Relaxed structures from a DFT study of gaseous In(MeCp); name: (methylcyclopentadienyl)indium

They can include metastable forms and fragments. An ion may have rearranged or come apart. Learned potentials proposed many of the starting structures.

The neutral form of In(MeCp) (6 C, 7 H and 1 In atoms, singlet), relaxed in ωB97X-D3(BJ):
14
pbc="F F F"
In -1.915 0.535 1.104
C 0.366 -0.661 0.928
C 0.003 -0.343 -0.411
C -0.251 -1.325 -1.523
C 0.014 1.075 -0.525
C 0.393 1.627 0.731
C 0.611 0.553 1.63
H 0.472 -1.669 1.332
H -0.948 -0.917 -2.27
H -0.673 -2.267 -1.141
H 0.688 -1.573 -2.048
H -0.199 1.638 -1.435
H 0.512 2.688 0.956
H 0.927 0.639 2.671
